Relaxed crystal structures

CsH7 (P213), relaxed in r2SCAN:
{"group": "P2_13", "cell": {"a": 8.097}, "sites": [["Cs", "4a", 0.1706, 0.1706, 0.1706], ["H", "4a", 0.6404, 0.6404, 0.6404], ["H", "12b", 0.7177, 0.8832, 0.6407], ["H", "12b", 0.7469, 0.9717, 0.6295]]}

Cs5H23 (P3), relaxed in r2SCAN:
{"group": "P3", "cell": {"a": 10.654, "c": 6.177}, "sites": [["Cs", "1b", "1/3", "2/3", -0.02], ["Cs", "1c", "2/3", "1/3", 0], ["Cs", "3d", 0.5543, -0.0073, 0.4815], ["H", "1b", "1/3", "2/3", 0.4816], ["H", "1c", "2/3", "1/3", 0.5039], ["H", "3d", 0.5334, -0.0016, -0.0149], ["H", "3d", 0.3642, 0.0435, 0.1335], ["H", "3d", 0.3194, 0.0679, 0.1966], ["H", "3d", 0.6779, 0.9069, 0.8867], ["H", "3d", 0.7121, 0.8651, 0.8419], ["H", "3d", 0.4098, 0.1628, 0.6506], ["H", "3d", 0.3394, 0.1176, 0.7085]]}

Cs2H17 (P3), no spin, relaxed in r2SCAN:
{"group": "P3", "cell": {"a": 12.312, "c": 4.348}, "sites": [["Cs", "1c", "2/3", "1/3", 0], ["Cs", "3d", 0.4249, 0.9157, 0.9508], ["H", "1b", "1/3", "2/3", 0.4404], ["H", "3d", 0.5113, 0.1003, 0.4535], ["H", "3d", 0.2914, 0.0236, 0.3614], ["H", "3d", 0.2223, -0.0134, 0.3292], ["H", "3d", 0.6741, 0.0792, 0.3406], ["H", "3d", 0.7232, 0.065, 0.2799], ["H", "3d", 0.208, 0.7368, 0.4694], ["H", "3d", 0.1622, 0.7609, 0.4801], ["H", "3d", 0.365, 0.1543, -0.112], ["H", "3d", 0.3995, 0.1472, 0.7533], ["H", "3d", 0.058, 0.894, 0.8346], ["H", "3d", 0.0043, 0.8298, 0.8075]]}

CsH4 (P63/m), relaxed in r2SCAN:
{"group": "P6_3/m", "cell": {"a": 14.954, "c": 6.073}, "sites": [["Cs", "2c", "1/3", "2/3", 0.25], ["Cs", "6h", 0.4887, 0.1077, 0.25], ["H", "2d", "2/3", "1/3", 0.25], ["H", "6h", 0.4657, 0.8978, 0.25], ["H", "12i", 0.3348, 0.8748, 0.4401], ["H", "12i", 0.2908, 0.8695, 0.5114]]}

Cs2H17 (P3), relaxed in r2SCAN:
{"group": "P3", "cell": {"a": 12.313, "c": 4.353}, "sites": [["Cs", "1c", "2/3", "1/3", 0], ["Cs", "3d", 0.4255, 0.9155, 0.9545], ["H", "1b", "1/3", "2/3", 0.4432], ["H", "3d", 0.5133, 0.0998, 0.4557], ["H", "3d", 0.2876, 0.0238, 0.3554], ["H", "3d", 0.2188, -0.014, 0.3218], ["H", "3d", 0.6759, 0.0781, 0.3346], ["H", "3d", 0.7241, 0.0635, 0.2702], ["H", "3d", 0.2082, 0.7378, 0.4769], ["H", "3d", 0.1626, 0.762, 0.4899], ["H", "3d", 0.3655, 0.1539, -0.1184], ["H", "3d", 0.4005, 0.1463, 0.7487], ["H", "3d", 0.05, 0.8917, 0.8275], ["H", "3d", -0.0024, 0.8294, 0.7799]]}

Cs2MgH4 (Pnma), relaxed in r2SCAN:
{"group": "Pnma", "cell": {"a": 8.605, "b": 6.566, "c": 11.537}, "sites": [["Cs", "4c", 0.6582, 0.25, 0.4087], ["Cs", "4c", 0.986, 0.25, 0.694], ["Mg", "4c", 0.2338, 0.25, 0.4189], ["H", "4c", 0.0199, 0.25, 0.4102], ["H", "4c", 0.3082, 0.25, 0.5696], ["H", "8d", 0.3131, 0.0202, 0.3488]]}

Cs2H17 (Pmm2), relaxed in r2SCAN:
{"group": "Pmm2", "cell": {"a": 4.445, "b": 4.459, "c": 42.914}, "sites": [["Cs", "1a", 0, 0, 0], ["H", "1a", 0, 0, 0.0735], ["Cs", "1a", 0, 0, 0.1495], ["H", "1a", 0, 0, 0.2215], ["H", "1d", 0.5, 0.5, 0.0039], ["Cs", "1d", 0.5, 0.5, 0.0759], ["H", "1d", 0.5, 0.5, 0.1519], ["Cs", "1d", 0.5, 0.5, 0.2254], ["H", "1a", 0, 0, 0.2739], ["H", "1a", 0, 0, 0.2915], ["H", "2e", 0.0834, 0, 0.3768], ["H", "1a", 0, 0, 0.462], ["H", "1a", 0, 0, 0.4793], ["H", "2g", 0, 0.0832, 0.5662], ["H", "1a", 0, 0, 0.6399], ["H", "1a", 0, 0, 0.6572], ["H", "2e", 0.0835, 0, 0.7459], ["H", "1a", 0, 0, 0.8209], ["H", "1a", 0, 0, 0.8381], ["H", "2g", 0, 0.0832, 0.9137], ["H", "2h", 0.5, 0.4167, 0.3132], ["H", "1d", 0.5, 0.5, 0.418], ["H", "1d", 0.5, 0.5, 0.4353], ["H", "2f", 0.4165, 0.5, 0.5152], ["H", "2h", 0.5, 0.4168, 0.6057], ["H", "1d", 0.5, 0.5, 0.6866], ["H", "1d", 0.5, 0.5, 0.7039], ["H", "2f", 0.4165, 0.5, 0.7838], ["H", "1d", 0.5, 0.5, 0.9342], ["H", "1d", 0.5, 0.5, 0.9518]]}

Cs2H17 (Pmm2), relaxed in r2SCAN:
{"group": "Pmm2", "cell": {"a": 8.294, "b": 8.214, "c": 11.342}, "sites": [["Cs", "1a", 0, 0, -0.1321], ["Cs", "1b", 0, 0.5, 0.02], ["Cs", "1c", 0.5, 0, 0.0228], ["Cs", "1d", 0.5, 0.5, 0.8509], ["H", "4i", 0.2515, 0.2511, -0.0623], ["H", "4i", 0.2086, 0.2093, 0.1332], ["H", "4i", 0.192, 0.1938, 0.1977], ["H", "4i", 0.2468, 0.2441, 0.7349], ["H", "4i", 0.2424, 0.2427, 0.6684], ["H", "2e", 0.0448, 0, 0.5431], ["H", "2f", 0.0448, 0.5, 0.3385], ["H", "2g", 0, 0.4548, 0.7332], ["H", "2h", 0.5, 0.0452, 0.3397], ["H", "2e", 0.4552, 0, 0.7369], ["H", "2f", 0.4551, 0.5, 0.145], ["H", "2h", 0.5, 0.4548, 0.5342]]}
